Relaxed crystal structures

Cs3(AsF6)F (P4/mbm), relaxed in r2SCAN+rVV10:
{"group": "P4/mbm", "cell": {"a": 8.318, "c": 6.292}, "sites": [["Cs", "2a", 0, 0, 0], ["Cs", "4h", 0.1896, 0.6896, 0.5], ["As", "2d", 0, 0.5, 0], ["F", "2b", 0, 0, 0.5], ["F", "4g", 0.1606, 0.6606, 0], ["F", "8k", 0.3872, 0.8872, 0.215]]}

AsF5 (I4/m), relaxed in r2SCAN+rVV10:
{"group": "I4/m", "cell": {"a": 6.21, "c": 3.782}, "sites": [["As", "2a", 0, 0, 0], ["F", "2b", 0, 0, 0.5], ["F", "8h", 0.2632, 0.0713, 0]]}

As5F3 (P-3), relaxed in r2SCAN+rVV10:
{"group": "P-3", "cell": {"a": 7.092, "c": 8.664}, "sites": [["As", "2d", "1/3", "2/3", 0.9252], ["As", "6g", 0.1635, 0.3306, 0.0809], ["As", "2d", "1/3", "2/3", 0.4703], ["F", "6g", 0.5536, 0.695, 0.577]]}

As3F (P-3), relaxed in r2SCAN+rVV10:
{"group": "P-3", "cell": {"a": 7.123, "c": 13.306}, "sites": [["As", "2d", "1/3", "2/3", 0.1246], ["As", "6g", 0.1652, 0.3323, 0.2273], ["As", "2d", "2/3", "1/3", 0.2247], ["As", "6g", 0.835, 0.6683, 0.1231], ["As", "2d", "1/3", "2/3", 0.48], ["F", "6g", 0.5528, 0.6952, 0.5495]]}

As9F (R3), relaxed in r2SCAN+rVV10:
{"group": "R3", "cell": {"a": 12.877, "c": 19.468}, "sites": [["As", "3a", "2/3", "1/3", 0.9703], ["As", "9b", 0.1329, 0.1857, 0.9697], ["As", "9b", 0.3682, 0.1028, 0.9678], ["As", "9b", 0.5885, 0.0217, 0.9752], ["As", "9b", 0.2819, 0.7954, 0.9824], ["As", "3a", "1/3", "2/3", 0.0532], ["As", "9b", 0.8665, 0.8135, 0.0342], ["As", "9b", 0.646, 0.9014, 0.0489], ["As", "9b", 0.4136, 0.9804, 0.0475], ["As", "9b", 0.719, 0.2065, 0.041], ["As", "3a", 0, 0, 0.139], ["F", "9b", 0.0372, 0.9078, 0.186]]}

As9F (R3), relaxed in r2SCAN+rVV10:
{"group": "R3", "cell": {"a": 12.878, "c": 18.854}, "sites": [["As", "3a", "1/3", "2/3", 0.9874], ["As", "9b", 0.8672, 0.8144, 0.9574], ["As", "9b", 0.6253, 0.8915, 0.9639], ["As", "9b", 0.4078, 0.9718, 0.9716], ["As", "9b", 0.7153, 0.204, 0.9672], ["As", "3a", "2/3", "1/3", 0.0406], ["As", "9b", 0.1327, 0.1851, 0.0252], ["As", "9b", 0.356, 0.1048, 0.0388], ["As", "9b", 0.5901, 0.026, 0.0418], ["As", "9b", 0.2768, 0.7997, 0.0497], ["As", "3a", 0, 0, 0.1304], ["F", "9b", 0.9705, 0.0982, 0.1786]]}

As9F (P3), relaxed in r2SCAN+rVV10:
{"group": "P3", "cell": {"a": 12.857, "c": 7.623}, "sites": [["As", "1c", "2/3", "1/3", 0.905], ["As", "3d", 0.129, 0.1809, 0.9282], ["As", "3d", 0.3608, 0.1024, 0.9074], ["As", "3d", 0.5901, 0.0231, 0.9151], ["As", "3d", 0.281, 0.7939, 0.921], ["As", "1b", "1/3", "2/3", 0.1014], ["As", "3d", 0.8662, 0.8124, 0.0981], ["As", "3d", 0.6389, 0.8972, 0.1054], ["As", "3d", 0.4116, 0.9764, 0.0938], ["As", "3d", 0.7181, 0.2065, 0.0877], ["As", "1a", 0, 0, 0.3973], ["F", "3d", 0.0367, 0.908, 0.5162]]}

As9F (P-3), relaxed in r2SCAN+rVV10:
{"group": "P-3", "cell": {"a": 12.874, "c": 12.375}, "sites": [["As", "2d", "2/3", "1/3", 0.1338], ["As", "6g", 0.1283, 0.1791, 0.1347], ["As", "6g", 0.3574, 0.1006, 0.1329], ["As", "6g", 0.5883, 0.0236, 0.1329], ["As", "6g", 0.2815, 0.7969, 0.1304], ["As", "2d", "1/3", "2/3", 0.237], ["As", "6g", 0.8714, 0.8205, 0.2456], ["As", "6g", 0.6402, 0.8964, 0.2446], ["As", "6g", 0.4096, 0.9735, 0.2448], ["As", "6g", 0.7186, 0.2033, 0.2416], ["As", "2d", "1/3", "2/3", 0.5437], ["F", "6g", 0.4267, 0.7954, 0.4706]]}
